Relaxed structures from a DFT study of N on Te's site beside a vacancy of Te across the layer in free-standing monolayer 2H-MoTe2

They can include metastable forms and reference structures, such as a clean host or a free molecule. Learned potentials proposed many of the starting structures, and made any amorphous part.

A slab (Mo36NTe70, net moment 3 μB), relaxed in HSE06:
107
Lattice="21.0747 0 0 -10.5374 18.2512 0 0 0 20" pbc="T T F"
Te 6.998 2.048 8.228
Te 10.546 2.033 8.21
Te 14.087 2.023 8.209
Te 17.684 2.001 8.248
Te 3.455 2.053 8.196
Te -1.679 4.941 8.25
Te 15.845 5.046 8.213
Te 1.782 5.083 8.156
Te 5.273 5.093 8.206
Te 8.792 5.071 8.207
Te 12.315 5.063 8.21
Te -3.492 8.073 8.211
Te 0.005 8.091 8.215
Te 3.519 8.125 8.206
Te 7.033 8.117 8.214
Te 10.552 8.109 8.206
Te 14.067 8.1 8.207
Te -5.274 11.148 8.212
Te -1.766 11.145 8.213
Te 1.747 11.152 8.213
Te 5.262 11.155 8.206
Te 8.782 11.152 8.21
Te 12.297 11.156 8.213
Te -7.068 14.23 8.22
Te -3.54 14.206 8.221
Te -0.018 14.197 8.21
Te 3.498 14.191 8.21
Te 7.01 14.183 8.213
Te 10.52 14.198 8.203
Te -1.775 17.249 8.213
Te 1.747 17.239 8.214
Te 5.256 17.227 8.204
Te 8.749 17.209 8.153
Te -5.292 17.255 8.193
Te -8.874 17.352 8.266
Mo 3.54 0.047 10.001
Mo 6.993 -0.001 9.999
Mo 10.527 0.008 9.996
Mo 20.837 0.084 10.002
N 0.204 1.941 10.003
Mo -1.526 2.872 10
Mo 8.789 3.049 9.996
Mo 12.321 3.034 9.995
Mo 15.859 3.022 9.996
Mo 5.23 3.088 10
Mo 1.725 3.152 10.003
Mo -3.465 6.036 9.997
Mo 0.054 6.053 10
Mo 3.531 6.105 10
Mo 7.036 6.086 9.997
Mo 10.553 6.082 9.994
Mo 14.079 6.071 9.994
Mo -5.253 9.106 9.995
Mo -1.753 9.108 9.997
Mo 1.758 9.122 9.999
Mo 5.27 9.135 9.998
Mo 8.797 9.125 9.995
Mo 12.307 9.119 9.994
Mo -7.029 12.18 9.996
Mo -3.525 12.164 9.997
Mo -0.012 12.168 9.997
Mo 3.506 12.166 9.998
Mo 7.017 12.157 9.997
Mo 10.534 12.175 9.996
Mo -5.304 15.247 9.999
Mo -1.77 15.218 9.998
Mo 1.742 15.205 9.997
Mo 5.252 15.207 9.998
Mo 8.772 15.195 9.999
Mo 12.229 15.231 9.999
Mo 3.517 18.248 9.996
Mo 7.032 18.193 9.999
Te 17.68 2.001 11.749
Te -1.682 4.942 11.748
Te -8.874 17.35 11.736
Te 7.001 2.048 11.768
Te 10.547 2.034 11.781
Te 14.086 2.024 11.782
Te 3.457 2.054 11.807
Te 15.843 5.047 11.778
Te 1.783 5.085 11.846
Te 5.275 5.094 11.791
Te 8.795 5.072 11.784
Te 12.315 5.064 11.778
Te -3.494 8.074 11.781
Te 0.004 8.093 11.782
Te 3.52 8.127 11.791
Te 7.035 8.118 11.779
Te 10.553 8.108 11.782
Te 14.066 8.1 11.781
Te -5.275 11.147 11.78
Te -1.766 11.145 11.781
Te 1.747 11.152 11.783
Te 5.263 11.155 11.789
Te 8.783 11.151 11.783
Te 12.297 11.154 11.778
Te -7.067 14.228 11.776
Te -3.539 14.205 11.774
Te -0.017 14.197 11.785
Te 3.497 14.191 11.785
Te 7.009 14.182 11.783
Te 10.52 14.196 11.794
Te -1.773 17.249 11.782
Te 1.747 17.239 11.779
Te 5.254 17.227 11.791
Te 8.746 17.207 11.847
Te -5.29 17.254 11.806

A slab (Mo36NTe70, charge -1, net moment 2 μB), relaxed in r2SCAN+rVV10:
107
Lattice="21.2375 0 0 -10.6187 18.3922 0 0 0 20" pbc="T T F"
Te 7.055 2.044 8.197
Te 10.619 2.043 8.205
Te 14.183 2.044 8.196
Te 3.449 2.058 8.199
Te 17.789 2.058 8.198
Te -1.736 5.025 8.198
Te 1.738 5.025 8.2
Te 5.288 5.097 8.208
Te 8.843 5.104 8.196
Te 12.395 5.104 8.196
Te 15.951 5.097 8.208
Te 0 8.146 8.206
Te -3.527 8.154 8.196
Te 3.528 8.155 8.196
Te 7.072 8.172 8.197
Te 10.619 8.175 8.202
Te 14.166 8.172 8.196
Te -5.309 11.24 8.205
Te -1.769 11.232 8.2
Te 1.769 11.232 8.2
Te 5.309 11.241 8.205
Te 8.848 11.248 8.196
Te 12.39 11.248 8.196
Te -7.091 14.326 8.196
Te -3.546 14.311 8.2
Te 0 14.306 8.203
Te 3.547 14.31 8.2
Te 7.091 14.326 8.196
Te 10.619 14.331 8.209
Te -8.906 17.443 8.2
Te -5.335 17.386 8.207
Te -1.777 17.374 8.2
Te 1.778 17.374 8.2
Te 5.335 17.386 8.207
Te 8.906 17.442 8.199
Mo 3.505 0.021 9.994
Mo 7.069 0.005 9.993
Mo 14.168 0.006 9.993
Mo 17.734 0.021 9.993
Mo -0.001 0.125 10.014
Mo -1.661 3.004 10.012
Mo 1.662 3.004 10.014
Mo 5.276 3.048 9.989
Mo 15.962 3.047 9.988
Mo 8.835 3.063 9.991
Mo 12.405 3.063 9.99
Mo -3.506 6.112 9.988
Mo 0 6.091 9.993
Mo 3.509 6.113 9.988
Mo 7.075 6.128 9.989
Mo 10.619 6.123 9.989
Mo 14.163 6.129 9.989
Mo -5.299 9.184 9.99
Mo -1.769 9.186 9.993
Mo 1.77 9.185 9.993
Mo 5.3 9.185 9.991
Mo 8.843 9.2 9.989
Mo 12.396 9.2 9.989
Mo -7.084 12.277 9.991
Mo -3.536 12.264 9.992
Mo 0 12.257 9.993
Mo 3.536 12.264 9.992
Mo 7.085 12.277 9.991
Mo 10.619 12.267 9.989
Mo -5.319 15.333 9.993
Mo -1.774 15.33 9.993
Mo 1.775 15.33 9.993
Mo 5.32 15.332 9.993
Mo -8.849 15.365 9.989
Mo 8.849 15.364 9.988
Mo 0 18.388 9.992
N -0.001 2.044 10.381
Te 7.054 2.046 11.786
Te 10.62 2.045 11.777
Te 14.184 2.046 11.786
Te 17.774 2.05 11.803
Te 3.465 2.05 11.804
Te -1.736 5.042 11.803
Te 1.738 5.043 11.803
Te 5.29 5.098 11.771
Te 8.844 5.106 11.783
Te 12.395 5.106 11.782
Te 15.949 5.098 11.769
Te 0 8.144 11.78
Te -3.528 8.152 11.786
Te 3.529 8.153 11.786
Te 7.074 8.171 11.782
Te 10.619 8.175 11.775
Te 14.165 8.171 11.783
Te -5.31 11.239 11.777
Te -1.769 11.232 11.785
Te 1.77 11.232 11.784
Te 5.311 11.24 11.777
Te 8.849 11.247 11.783
Te 12.389 11.247 11.783
Te -7.093 14.326 11.787
Te -3.546 14.31 11.784
Te 0 14.306 11.782
Te 3.547 14.31 11.785
Te 7.093 14.326 11.787
Te 10.619 14.328 11.77
Te -8.891 17.433 11.804
Te -5.336 17.386 11.781
Te -1.777 17.375 11.785
Te 1.777 17.375 11.785
Te 5.337 17.386 11.78
Te 8.891 17.432 11.804

A slab (Mo36NTe70, charge -1, net moment 2 μB), relaxed in r2SCAN+rVV10:
107
Lattice="21.2375 0 0 -10.6187 18.3922 0 0 0 20" pbc="T T F"
Te 7.054 2.048 8.196
Te 10.617 2.047 8.207
Te 14.181 2.048 8.195
Te 3.447 2.062 8.199
Te 17.788 2.062 8.198
Te -1.738 5.027 8.198
Te 1.735 5.027 8.198
Te 5.286 5.101 8.21
Te 8.841 5.109 8.195
Te 12.393 5.109 8.195
Te 15.948 5.101 8.209
Te -0.001 8.149 8.207
Te -3.529 8.158 8.195
Te 3.526 8.158 8.195
Te 7.071 8.176 8.195
Te 10.617 8.179 8.203
Te 14.164 8.176 8.195
Te -5.31 11.245 8.207
Te -1.77 11.236 8.199
Te 1.768 11.236 8.199
Te 5.308 11.245 8.206
Te 8.847 11.252 8.196
Te 12.388 11.252 8.196
Te -7.092 14.331 8.196
Te -3.548 14.315 8.2
Te -0.001 14.31 8.205
Te 3.545 14.315 8.199
Te 7.09 14.331 8.196
Te 10.618 14.335 8.211
Te -8.908 17.447 8.199
Te -5.336 17.39 8.209
Te -1.779 17.378 8.199
Te 1.776 17.378 8.199
Te 5.334 17.39 8.208
Te 8.906 17.447 8.199
Mo 3.502 0.026 9.994
Mo 7.07 0.011 9.994
Mo 14.165 0.011 9.993
Mo 17.733 0.026 9.993
Mo -0.001 0.13 10.015
Mo -1.663 3.007 10.013
Mo 1.66 3.007 10.014
Mo 5.275 3.05 9.989
Mo 8.83 3.068 9.99
Mo 12.404 3.068 9.99
Mo 15.959 3.05 9.987
Mo -3.507 6.117 9.987
Mo -0.001 6.093 9.992
Mo 3.504 6.117 9.988
Mo 7.075 6.134 9.989
Mo 10.617 6.125 9.989
Mo 14.16 6.134 9.988
Mo -5.301 9.187 9.99
Mo -1.772 9.19 9.992
Mo 1.77 9.19 9.992
Mo 5.298 9.187 9.99
Mo 8.839 9.206 9.989
Mo 12.396 9.206 9.989
Mo -7.088 12.282 9.991
Mo -3.535 12.269 9.992
Mo -0.001 12.259 9.992
Mo 3.533 12.269 9.991
Mo 7.085 12.282 9.99
Mo 10.617 12.269 9.989
Mo -5.32 15.335 9.994
Mo -1.777 15.335 9.993
Mo 1.775 15.335 9.992
Mo 5.318 15.335 9.993
Mo -8.849 15.37 9.989
Mo 8.847 15.37 9.989
Mo -0.001 18.39 9.992
N -0.002 2.048 10.384
Te 7.053 2.05 11.787
Te 10.618 2.049 11.775
Te 14.182 2.05 11.786
Te 3.463 2.054 11.805
Te 17.772 2.054 11.804
Te -1.738 5.046 11.803
Te 1.736 5.046 11.804
Te 5.288 5.102 11.768
Te 8.842 5.11 11.783
Te 12.393 5.11 11.783
Te 15.947 5.102 11.767
Te -0.001 8.148 11.778
Te -3.529 8.156 11.786
Te 3.527 8.156 11.786
Te 7.072 8.175 11.783
Te 10.617 8.179 11.774
Te 14.163 8.175 11.783
Te -5.311 11.243 11.775
Te -1.771 11.236 11.785
Te 1.768 11.236 11.785
Te 5.309 11.244 11.775
Te 8.847 11.251 11.784
Te 12.387 11.251 11.784
Te -7.094 14.331 11.788
Te -3.548 14.314 11.786
Te -0.001 14.309 11.78
Te 3.545 14.314 11.785
Te 7.092 14.331 11.787
Te 10.617 14.332 11.769
Te -8.893 17.438 11.805
Te -5.337 17.39 11.78
Te -1.778 17.379 11.786
Te 1.776 17.379 11.785
Te 5.335 17.391 11.779
Te 8.89 17.438 11.805

A slab (Mo36NTe70, charge -1), relaxed in r2SCAN+rVV10:
107
Lattice="21.2375 0 0 -10.6187 18.3922 0 0 0 20" pbc="T T F"
Te 7.056 2.049 8.204
Te 10.617 2.041 8.198
Te 14.173 2.032 8.185
Te 17.756 2.002 8.154
Te 3.453 2.088 8.22
Te -1.716 4.961 8.221
Te 1.765 5.001 8.226
Te 5.3 5.103 8.219
Te 8.848 5.106 8.196
Te 12.398 5.101 8.185
Te 15.959 5.088 8.185
Te -3.517 8.133 8.188
Te 0.009 8.123 8.204
Te 3.533 8.147 8.204
Te 7.076 8.174 8.196
Te 10.623 8.177 8.19
Te 14.171 8.169 8.182
Te -5.31 11.239 8.192
Te -1.77 11.221 8.193
Te 1.766 11.219 8.2
Te 5.306 11.238 8.199
Te 8.847 11.252 8.185
Te 12.39 11.254 8.182
Te -7.103 14.347 8.188
Te -3.554 14.313 8.193
Te -0.008 14.299 8.198
Te 3.534 14.301 8.196
Te 7.077 14.324 8.185
Te 10.617 14.345 8.184
Te -5.347 17.402 8.204
Te -1.787 17.375 8.199
Te 1.764 17.366 8.196
Te 5.311 17.372 8.195
Te 8.842 17.445 8.154
Te -8.947 17.496 8.224
Mo 7.063 0.006 9.995
Mo 17.701 0.004 9.99
Mo 3.516 0.057 10.001
Mo -0.116 0.222 9.952
Mo -1.647 2.861 9.957
Mo 15.961 3.039 9.965
Mo 5.293 3.061 10.005
Mo 8.846 3.065 9.991
Mo 12.404 3.06 9.982
Mo -3.5 6.079 9.978
Mo 0.03 6.077 9.999
Mo 3.528 6.114 10.006
Mo 7.086 6.134 9.994
Mo 10.628 6.128 9.981
Mo 14.174 6.12 9.972
Mo -5.293 9.178 9.975
Mo -1.763 9.169 9.985
Mo 1.768 9.175 9.995
Mo 5.306 9.191 9.991
Mo 8.852 9.206 9.981
Mo 12.399 9.203 9.974
Mo -7.087 12.286 9.975
Mo -3.54 12.26 9.98
Mo -0.005 12.25 9.987
Mo 3.534 12.257 9.989
Mo 7.083 12.278 9.981
Mo 10.617 12.282 9.971
Mo -5.328 15.345 9.985
Mo -1.78 15.327 9.987
Mo 1.764 15.322 9.99
Mo 5.306 15.33 9.986
Mo -8.873 15.389 9.978
Mo 8.843 15.371 9.964
Mo -0.005 18.388 9.989
Mo 3.54 18.387 9.986
Mo 1.728 3.03 10.105
N 0.07 2.091 10.472
Te 3.517 2.047 11.846
Te 7.073 2.047 11.79
Te 10.626 2.043 11.776
Te 14.185 2.042 11.773
Te 17.775 2.055 11.764
Te -1.713 4.977 11.763
Te 1.758 5.078 11.842
Te 5.313 5.11 11.791
Te 8.859 5.11 11.781
Te 12.405 5.106 11.771
Te 15.954 5.085 11.757
Te -3.523 8.128 11.769
Te -0.003 8.13 11.783
Te 3.539 8.163 11.791
Te 7.086 8.182 11.781
Te 10.629 8.181 11.766
Te 14.171 8.167 11.764
Te -5.316 11.237 11.761
Te -1.777 11.221 11.773
Te 1.764 11.226 11.781
Te 5.314 11.245 11.775
Te 8.855 11.257 11.77
Te 12.388 11.255 11.764
Te -7.111 14.344 11.769
Te -3.558 14.307 11.773
Te -0.01 14.298 11.778
Te 3.537 14.302 11.781
Te 7.092 14.33 11.773
Te 10.611 14.342 11.755
Te -5.345 17.387 11.784
Te -1.782 17.371 11.781
Te 1.767 17.368 11.781
Te 5.313 17.372 11.783
Te 8.9 17.437 11.76
Te -8.935 17.49 11.759

A slab (Mo36NTe70, charge -1, net moment 2 μB), relaxed in r2SCAN+rVV10:
107
Lattice="21.2375 0 0 -10.6187 18.3922 0 0 0 20" pbc="T T F"
Te 17.639 1.97 8.113
Te 3.649 2.051 8.1
Te 0 8.158 8.133
Te 7.12 2.04 8.215
Te 10.63 2.036 8.199
Te 14.143 2.035 8.212
Te 5.337 5.106 8.19
Te 8.87 5.118 8.205
Te 12.398 5.113 8.208
Te 15.946 5.077 8.205
Te -3.517 8.114 8.221
Te 3.521 8.111 8.218
Te 7.084 8.184 8.215
Te 10.63 8.197 8.205
Te 14.173 8.176 8.22
Te -1.782 11.21 8.218
Te 1.766 11.204 8.218
Te 5.306 11.227 8.206
Te -5.325 11.252 8.209
Te 8.857 11.274 8.207
Te 12.384 11.286 8.217
Te -3.556 14.309 8.214
Te -0.011 14.281 8.201
Te 3.522 14.281 8.204
Te 7.078 14.325 8.219
Te -7.131 14.397 8.218
Te 10.612 14.402 8.212
Te 5.261 17.343 8.204
Te -5.299 17.383 8.184
Te -1.764 17.359 8.202
Te 1.753 17.35 8.208
Te 8.794 17.454 8.153
Te -1.69 4.871 8.331
Te 1.729 4.907 8.306
Te -8.994 17.677 8.341
Mo 3.663 0.131 10
Mo 20.804 0.349 10.003
N 0.068 2.349 10.003
Mo 19.358 2.59 10.005
Mo 1.895 2.723 10.001
Mo 15.933 3.027 10.004
Mo 5.35 3.083 9.999
Mo 8.888 3.071 9.999
Mo 12.382 3.064 10.001
Mo 3.583 6.06 9.999
Mo 7.098 6.128 9.998
Mo 14.174 6.11 10.001
Mo 17.692 6.055 10.002
Mo 0.02 6.24 10.001
Mo 10.633 6.15 9.999
Mo -1.737 9.147 10
Mo 1.736 9.144 9.999
Mo -5.289 9.197 10
Mo 5.292 9.185 9.999
Mo 8.863 9.223 9.999
Mo 12.392 9.22 10
Mo -0.008 12.246 9.999
Mo 3.54 12.246 10
Mo -7.088 12.319 9.999
Mo -3.555 12.259 9.999
Mo 7.077 12.268 10
Mo 10.608 12.332 10
Mo -1.765 15.32 9.999
Mo 1.754 15.303 10
Mo 5.28 15.315 10.002
Mo -5.326 15.366 9.999
Mo 8.835 15.415 10.002
Mo -8.903 15.461 10.001
Mo -3.525 18.37 9.999
Mo -0.003 18.387 10
Mo 3.516 18.377 10.003
Mo 7.024 18.384 10.004
Te -1.69 4.874 11.676
Te 1.731 4.909 11.695
Te -8.992 17.676 11.661
Te 7.12 2.04 11.782
Te 10.628 2.036 11.801
Te 14.141 2.035 11.794
Te 5.338 5.107 11.807
Te 8.869 5.118 11.792
Te 12.396 5.113 11.793
Te 15.945 5.079 11.801
Te -3.516 8.116 11.781
Te 3.521 8.112 11.78
Te 7.084 8.183 11.781
Te 10.629 8.197 11.793
Te 14.172 8.177 11.781
Te -1.782 11.211 11.78
Te 1.765 11.204 11.78
Te 5.306 11.225 11.793
Te -5.324 11.253 11.79
Te 8.857 11.272 11.792
Te 12.384 11.286 11.782
Te -3.556 14.309 11.783
Te -0.013 14.281 11.797
Te 3.52 14.28 11.797
Te 7.078 14.323 11.784
Te -7.13 14.397 11.781
Te 10.613 14.4 11.79
Te 1.75 17.349 11.794
Te 5.259 17.341 11.803
Te -5.298 17.383 11.814
Te -1.765 17.358 11.796
Te 17.637 1.971 11.897
Te 3.651 2.051 11.9
Te 0 8.159 11.867
Te 8.795 17.453 11.854

A slab (Mo36NTe70, charge -1, net moment 4 μB), relaxed in r2SCAN+rVV10:
107
Lattice="21.2375 0 0 -10.6187 18.3922 0 0 0 20" pbc="T T F"
Te 3.603 2.023 8.129
Te 17.634 2.023 8.128
Te 0.001 8.188 8.143
Te 7.103 2.036 8.205
Te 10.619 2.036 8.2
Te 14.134 2.035 8.205
Te 5.309 5.094 8.203
Te 8.852 5.11 8.206
Te 12.387 5.11 8.207
Te 15.93 5.093 8.205
Te -3.521 8.13 8.216
Te 3.522 8.13 8.215
Te 7.073 8.175 8.212
Te 10.619 8.186 8.206
Te 14.166 8.175 8.212
Te -5.314 11.24 8.208
Te -1.774 11.226 8.213
Te 1.775 11.226 8.213
Te 5.315 11.24 8.208
Te 8.852 11.26 8.208
Te 12.386 11.261 8.208
Te -7.096 14.342 8.209
Te -3.54 14.301 8.205
Te 0.001 14.294 8.202
Te 3.541 14.301 8.205
Te 7.097 14.342 8.209
Te 10.619 14.358 8.213
Te -5.297 17.365 8.2
Te -1.763 17.36 8.204
Te 1.765 17.36 8.205
Te 5.299 17.366 8.202
Te -8.899 17.508 8.249
Te 8.901 17.507 8.248
Te -1.711 4.961 8.268
Te 1.712 4.958 8.272
Mo 3.592 0.045 9.999
Mo 17.65 0.045 10
Mo 0 0.297 10
N -0.004 2.263 9.999
Mo 1.869 2.8 9.999
Mo 19.364 2.808 10
Mo 15.903 3.048 10
Mo 5.333 3.05 9.999
Mo 8.865 3.062 9.999
Mo 12.373 3.061 9.999
Mo 3.549 6.079 9.998
Mo 7.08 6.121 9.998
Mo 10.619 6.14 9.998
Mo 14.159 6.122 9.999
Mo 17.691 6.079 9.999
Mo 0 6.254 9.999
Mo -5.295 9.191 9.998
Mo -1.745 9.172 9.998
Mo 1.747 9.171 9.998
Mo 5.295 9.191 9.998
Mo 8.85 9.21 9.998
Mo 12.389 9.209 9.998
Mo -7.084 12.286 9.998
Mo -3.546 12.262 9.998
Mo 0 12.257 9.998
Mo 3.547 12.262 9.998
Mo 7.086 12.285 9.998
Mo 10.619 12.297 9.998
Mo -5.307 15.333 9.998
Mo -1.765 15.318 9.998
Mo 1.766 15.318 9.999
Mo 5.307 15.332 9.999
Mo -8.858 15.392 9.999
Mo 8.859 15.393 9.999
Mo -3.528 18.38 9.999
Mo 0 18.387 9.999
Mo 3.529 18.381 10
Te -1.711 4.962 11.731
Te 1.712 4.958 11.726
Te 7.103 2.036 11.792
Te 10.619 2.036 11.798
Te 14.134 2.036 11.794
Te 5.309 5.094 11.794
Te 8.852 5.11 11.79
Te 12.386 5.111 11.79
Te 15.93 5.094 11.793
Te -3.521 8.13 11.781
Te 3.522 8.13 11.781
Te 7.073 8.175 11.784
Te 10.619 8.186 11.79
Te 14.166 8.175 11.785
Te -5.314 11.24 11.788
Te -1.774 11.226 11.783
Te 1.775 11.225 11.783
Te 5.315 11.239 11.788
Te 8.852 11.26 11.789
Te 12.386 11.26 11.788
Te -7.096 14.342 11.788
Te -3.54 14.301 11.791
Te 0 14.293 11.794
Te 3.541 14.301 11.792
Te 7.097 14.341 11.789
Te 10.619 14.357 11.785
Te -5.296 17.365 11.798
Te -1.763 17.36 11.793
Te 1.764 17.36 11.793
Te 5.298 17.366 11.798
Te -8.899 17.507 11.75
Te 8.901 17.506 11.752
Te 3.603 2.023 11.87
Te 17.634 2.023 11.872
Te 0.001 8.189 11.854

A slab (Mo36NTe70, charge -1, net moment 2 μB), relaxed in HSE06:
107
Lattice="21.0747 0 0 -10.5374 18.2512 0 0 0 20" pbc="T T F"
Te 3.428 2.041 8.21
Te 7.002 2.028 8.205
Te 10.537 2.028 8.213
Te 14.072 2.028 8.204
Te 17.646 2.041 8.209
Te -1.725 4.991 8.209
Te 1.726 4.991 8.21
Te 5.25 5.059 8.216
Te 8.776 5.066 8.203
Te 12.299 5.066 8.203
Te 15.825 5.059 8.216
Te -3.501 8.092 8.204
Te 0 8.089 8.211
Te 3.501 8.092 8.204
Te 7.019 8.109 8.203
Te 10.537 8.112 8.21
Te 14.056 8.109 8.203
Te -1.756 11.147 8.207
Te 1.756 11.147 8.207
Te -5.269 11.154 8.213
Te 5.269 11.154 8.213
Te 8.78 11.161 8.203
Te 12.295 11.161 8.203
Te -7.036 14.215 8.205
Te -3.518 14.2 8.207
Te 0 14.196 8.211
Te 3.518 14.199 8.207
Te 7.036 14.215 8.204
Te 10.537 14.218 8.216
Te -5.288 17.249 8.211
Te -1.763 17.24 8.207
Te 1.762 17.24 8.207
Te 5.288 17.249 8.211
Te -8.834 17.304 8.21
Te 8.834 17.303 8.209
Mo 3.489 0.014 9.994
Mo 7.018 0.004 9.993
Mo 14.057 0.004 9.993
Mo 17.586 0.014 9.993
Mo 0 0.127 10.018
Mo -1.647 2.979 10.017
Mo 1.646 2.978 10.018
Mo 5.24 3.027 9.99
Mo 8.767 3.041 9.991
Mo 12.308 3.041 9.991
Mo 15.835 3.027 9.989
Mo -3.485 6.066 9.99
Mo 0 6.056 9.993
Mo 3.486 6.067 9.99
Mo 7.022 6.082 9.989
Mo 10.537 6.076 9.989
Mo 14.052 6.082 9.989
Mo -5.26 9.114 9.991
Mo -1.756 9.118 9.993
Mo 1.756 9.117 9.993
Mo 5.26 9.114 9.991
Mo 8.774 9.13 9.989
Mo 12.301 9.13 9.989
Mo -7.031 12.181 9.991
Mo -3.508 12.17 9.992
Mo 0 12.162 9.993
Mo 3.508 12.17 9.992
Mo 7.031 12.181 9.991
Mo 10.537 12.171 9.989
Mo -8.783 15.242 9.99
Mo -5.276 15.214 9.993
Mo -1.761 15.212 9.993
Mo 1.761 15.212 9.993
Mo 5.276 15.214 9.993
Mo 8.782 15.242 9.99
Mo 0 18.247 9.992
N 0 2.028 10.422
Te 3.446 2.031 11.797
Te 7.002 2.029 11.779
Te 10.537 2.029 11.769
Te 14.073 2.029 11.779
Te 17.629 2.031 11.797
Te -1.725 5.01 11.797
Te 1.726 5.011 11.796
Te 5.252 5.061 11.764
Te 8.776 5.067 11.776
Te 12.299 5.067 11.776
Te 15.823 5.06 11.764
Te -3.502 8.091 11.779
Te 0 8.089 11.776
Te 3.502 8.091 11.779
Te 7.02 8.109 11.776
Te 10.537 8.112 11.768
Te 14.055 8.109 11.776
Te -1.756 11.147 11.778
Te 1.756 11.147 11.778
Te -5.27 11.153 11.769
Te 5.27 11.153 11.769
Te 8.781 11.16 11.776
Te 12.294 11.16 11.776
Te -7.037 14.215 11.779
Te -3.518 14.199 11.778
Te 0 14.196 11.774
Te 3.518 14.199 11.778
Te 7.037 14.215 11.779
Te 10.537 14.215 11.764
Te -5.289 17.249 11.776
Te -1.762 17.241 11.778
Te 1.762 17.241 11.778
Te 5.289 17.249 11.775
Te -8.817 17.294 11.797
Te 8.817 17.294 11.797

A slab (Mo36NTe70, charge -1, net moment 4 μB), relaxed in HSE06:
107
Lattice="21.0747 0 0 -10.5374 18.2512 0 0 0 20" pbc="T T F"
Te 3.578 2.003 8.138
Te 17.492 2.002 8.134
Te 0 8.141 8.141
Te 7.048 2.019 8.215
Te 10.537 2.019 8.206
Te 14.025 2.018 8.214
Te 5.27 5.055 8.209
Te 8.785 5.07 8.214
Te 12.29 5.07 8.215
Te 15.805 5.053 8.211
Te -3.494 8.072 8.226
Te 3.494 8.071 8.225
Te 7.019 8.112 8.221
Te 10.538 8.121 8.214
Te 14.057 8.111 8.221
Te -1.762 11.144 8.222
Te 1.762 11.143 8.222
Te -5.274 11.154 8.215
Te 5.275 11.154 8.215
Te 8.785 11.17 8.215
Te 12.291 11.17 8.216
Te -7.042 14.228 8.219
Te -3.513 14.191 8.213
Te 0 14.185 8.209
Te 3.513 14.191 8.213
Te 7.043 14.228 8.219
Te 10.537 14.24 8.217
Te -5.252 17.227 8.204
Te -1.749 17.226 8.212
Te 1.749 17.226 8.212
Te 5.253 17.228 8.205
Te -1.702 4.935 8.281
Te 1.701 4.929 8.287
Te -8.827 17.363 8.256
Te 8.829 17.364 8.257
Mo 3.571 0.032 9.999
Mo 17.506 0.033 10
Mo 0.003 0.286 10
N -0.004 2.254 10.001
Mo 1.848 2.775 10
Mo 19.21 2.79 10
Mo 5.293 3.03 9.999
Mo 8.799 3.037 9.999
Mo 12.275 3.037 9.999
Mo 15.779 3.027 10
Mo 3.533 6.037 10
Mo 17.544 6.038 10
Mo 7.025 6.072 9.999
Mo 10.537 6.092 9.999
Mo 14.049 6.072 10
Mo -0.001 6.236 10
Mo -5.255 9.125 10
Mo -1.73 9.108 10
Mo 1.731 9.107 10
Mo 5.255 9.124 10
Mo 8.783 9.137 9.999
Mo 12.292 9.137 9.999
Mo -7.031 12.187 9.999
Mo -3.522 12.168 9.999
Mo 0 12.166 9.999
Mo 3.523 12.168 9.999
Mo 7.032 12.187 9.999
Mo 10.537 12.199 9.999
Mo -5.266 15.215 9.999
Mo -1.75 15.201 9.999
Mo 1.751 15.201 9.999
Mo 5.266 15.215 9.999
Mo -8.795 15.266 9.999
Mo 8.796 15.267 10
Mo -3.502 18.235 9.999
Mo 0 18.246 9.999
Mo 3.501 18.236 9.999
Te -1.702 4.935 11.72
Te 1.701 4.929 11.713
Te -8.826 17.363 11.743
Te 8.829 17.364 11.743
Te 7.048 2.019 11.783
Te 10.537 2.019 11.792
Te 14.024 2.018 11.785
Te 5.271 5.055 11.79
Te 8.785 5.07 11.784
Te 12.29 5.069 11.784
Te 15.804 5.053 11.789
Te -3.494 8.072 11.774
Te 3.495 8.071 11.775
Te 7.019 8.111 11.777
Te 10.537 8.121 11.785
Te 14.056 8.111 11.778
Te -1.762 11.144 11.778
Te 1.762 11.144 11.777
Te -5.274 11.154 11.785
Te 5.275 11.154 11.784
Te 8.785 11.17 11.783
Te 12.291 11.17 11.783
Te -7.042 14.228 11.78
Te -3.513 14.191 11.785
Te 0 14.185 11.789
Te 3.513 14.192 11.785
Te 7.043 14.228 11.78
Te 10.537 14.24 11.782
Te -5.251 17.227 11.794
Te -1.749 17.226 11.786
Te 1.749 17.226 11.787
Te 5.252 17.228 11.794
Te 3.579 2.003 11.861
Te 17.492 2.001 11.866
Te 0.001 8.141 11.859
